Relaxed surfaces of Ba2MgMoO6 (Fm-3m)

Miller indices refer to the conventional cell with roughly a = 8.1 Å. A slab's termination, or an adsorbate's site, needn't be the most stable one. Unless it was free, the lattice is the bulk crystal's, which may come from another functional.

A (111) slab (8 Ba, 4 Mg, 4 Mo and 24 O atoms), relaxed in r2SCAN:
40
Lattice="5.7262 0 0 0 9.9181 0 0 0 25.1509" pbc="T T F"
Mg 0 9.917 8.41
O 1.519 0.893 8.96
O 4.207 0.893 8.96
Ba 0 3.441 9.115
O 0 8.198 9.069
O 2.863 3.228 9.156
O 1.351 5.866 9.223
O 4.376 5.866 9.223
Ba 2.863 8.137 9.239
Mo 2.863 1.708 10.116
Mo 0 6.57 10.212
O 2.863 0.071 11.276
O 1.467 2.401 11.262
O 4.259 2.401 11.262
O 0 5.019 11.37
Ba 2.863 4.978 11.411
O 1.361 7.465 11.387
O 4.366 7.465 11.387
Ba 0 9.89 11.568
Mg 0 3.292 12.58
Mg 2.863 8.279 12.571
Ba 2.863 1.681 13.583
Ba 0 6.593 13.74
O 1.503 4.106 13.764
O 4.224 4.106 13.764
O 2.863 6.552 13.781
O 0 1.583 13.875
O 1.396 9.17 13.889
O 4.33 9.17 13.889
Mo 2.863 5.001 14.939
Mo 0 9.863 15.035
Ba 0 3.434 15.912
O 1.512 5.705 15.928
O 4.214 5.705 15.928
Ba 2.863 8.13 16.036
O 0 8.344 15.995
O 2.863 3.373 16.082
O 1.344 0.76 16.191
O 4.382 0.76 16.191
Mg 2.863 1.654 16.741

A (111) slab with OH added as an adsorbate (16 Ba, 1 H, 8 Mg, 8 Mo and 49 O atoms, net moment 1 μB), relaxed in r2SCAN with the first 42 atoms held:
82
Lattice="5.7262 9.9181 0 -5.7262 9.9181 0 0 0 25.1509" pbc="T T F"
Mg 0 -0.001 7.16
Mg 0 9.917 7.16
O -4.207 10.811 7.71
O -1.519 10.811 7.71
O 1.519 10.811 7.71
O 4.207 10.811 7.71
O 0 8.198 7.819
O 0 18.116 7.819
Ba 0 3.441 7.865
O -2.863 13.146 7.906
O 2.863 13.146 7.906
Ba 0 13.359 7.865
O -1.351 5.866 7.973
O 1.351 5.866 7.973
Ba -2.863 8.137 7.989
Ba 2.863 8.137 7.989
O -1.351 15.784 7.973
O 1.351 15.784 7.973
Mo -2.863 11.626 8.866
Mo 2.863 11.626 8.866
Mo 0 6.57 8.962
Mo 0 16.488 8.962
O -2.863 9.989 10.026
O 2.863 9.989 10.026
O -4.259 12.319 10.012
O -1.467 12.319 10.012
O 1.467 12.319 10.012
O 4.259 12.319 10.012
O 0 5.019 10.12
O -1.361 7.465 10.137
O 1.361 7.465 10.137
O 0 14.937 10.12
O -1.361 17.384 10.137
O 1.361 17.384 10.137
Ba -2.863 4.978 10.161
Ba 2.863 4.978 10.161
Ba 0 9.89 10.318
Ba 0 19.808 10.318
Mg 0 3.292 11.33
Mg -2.863 8.279 11.321
Mg 2.863 8.279 11.321
Mg 0 13.21 11.33
Ba 2.859 11.599 12.342
Ba -2.86 11.578 12.383
O -0.068 1.597 12.536
O -1.506 4.138 12.525
O 1.502 4.086 12.535
O -2.869 6.554 12.539
Ba 0.011 6.615 12.507
O 0.054 11.511 12.542
O -1.503 14.013 12.542
O 1.501 14.05 12.528
Ba -0.01 16.528 12.506
O 2.862 6.525 12.564
O -1.371 9.146 12.594
O -4.354 9.152 12.612
O 1.402 9.162 12.62
O 4.336 9.159 12.633
Mo -2.868 5.083 13.736
Mo -5.69 9.87 13.781
Mo -0.03 9.887 13.752
Mo -2.855 14.877 13.8
Ba -0.032 3.397 14.678
O -1.503 5.747 14.706
O 1.496 5.7 14.697
O -4.377 10.847 14.7
O -1.379 10.798 14.705
Ba 0.026 13.298 14.684
O -1.501 15.637 14.706
O 1.495 15.654 14.708
Ba 2.843 8.178 14.766
O -0.006 8.404 14.769
O 2.868 13.329 14.846
O 0.034 18.325 14.804
O 1.331 10.731 14.896
O 4.38 10.708 14.909
O -2.853 13.28 14.888
Ba -2.817 8.244 15.078
Mg 2.861 11.593 15.485
Mg -2.864 11.492 15.715
O -2.815 10.199 17.118
H -3.322 10.144 17.925

A (111) slab with OH added as an adsorbate (16 Ba, 1 H, 8 Mg, 8 Mo and 49 O atoms, net moment 1 μB), relaxed in r2SCAN with the first 42 atoms held:
82
Lattice="5.7262 9.9181 0 -5.7262 9.9181 0 0 0 25.1509" pbc="T T F"
Mg 0 -0.001 7.16
Mg 0 9.917 7.16
O -4.207 10.811 7.71
O -1.519 10.811 7.71
O 1.519 10.811 7.71
O 4.207 10.811 7.71
O 0 8.198 7.819
O 0 18.116 7.819
Ba 0 3.441 7.865
O -2.863 13.146 7.906
O 2.863 13.146 7.906
Ba 0 13.359 7.865
O -1.351 5.866 7.973
O 1.351 5.866 7.973
Ba -2.863 8.137 7.989
Ba 2.863 8.137 7.989
O -1.351 15.784 7.973
O 1.351 15.784 7.973
Mo -2.863 11.626 8.866
Mo 2.863 11.626 8.866
Mo 0 6.57 8.962
Mo 0 16.488 8.962
O -2.863 9.989 10.026
O 2.863 9.989 10.026
O -4.259 12.319 10.012
O -1.467 12.319 10.012
O 1.467 12.319 10.012
O 4.259 12.319 10.012
O 0 5.019 10.12
O -1.361 7.465 10.137
O 1.361 7.465 10.137
O 0 14.937 10.12
O -1.361 17.384 10.137
O 1.361 17.384 10.137
Ba -2.863 4.978 10.161
Ba 2.863 4.978 10.161
Ba 0 9.89 10.318
Ba 0 19.808 10.318
Mg 0 3.292 11.33
Mg -2.863 8.279 11.321
Mg 2.863 8.279 11.321
Mg 0 13.21 11.33
Ba -2.862 11.582 12.394
Ba 2.862 11.579 12.351
O -1.512 4.111 12.518
O 1.488 4.132 12.486
O 2.865 6.549 12.54
Ba 0.005 6.614 12.497
O -1.491 14.043 12.498
O 1.508 14.032 12.52
Ba -0.011 16.533 12.503
O -0.013 1.6 12.598
O -2.871 6.552 12.553
O -1.378 9.141 12.597
O -4.329 9.161 12.63
O 1.396 9.174 12.622
O 4.345 9.177 12.634
O 0.026 11.515 12.58
Mo -2.876 5.025 13.731
Mo 2.859 4.978 13.751
Mo -5.685 9.891 13.805
Mo -0.037 9.887 13.781
Ba -0.008 3.402 14.702
O -1.505 5.711 14.686
O 1.499 5.706 14.682
O -2.883 13.259 14.719
Ba -0.019 13.308 14.747
O -1.508 15.619 14.688
O 1.491 15.628 14.695
Ba -2.849 8.182 14.846
Ba 2.86 8.17 14.771
O -0.005 8.377 14.752
O -4.344 10.742 14.844
O -1.41 10.729 14.761
O 2.856 13.304 14.846
O 0.009 18.293 14.763
O 1.327 10.717 14.912
O 4.384 10.715 14.923
Mg 2.854 11.579 15.517
Mg -2.841 11.607 15.759
O -2.416 11.673 17.551
H -2.796 12.025 18.351
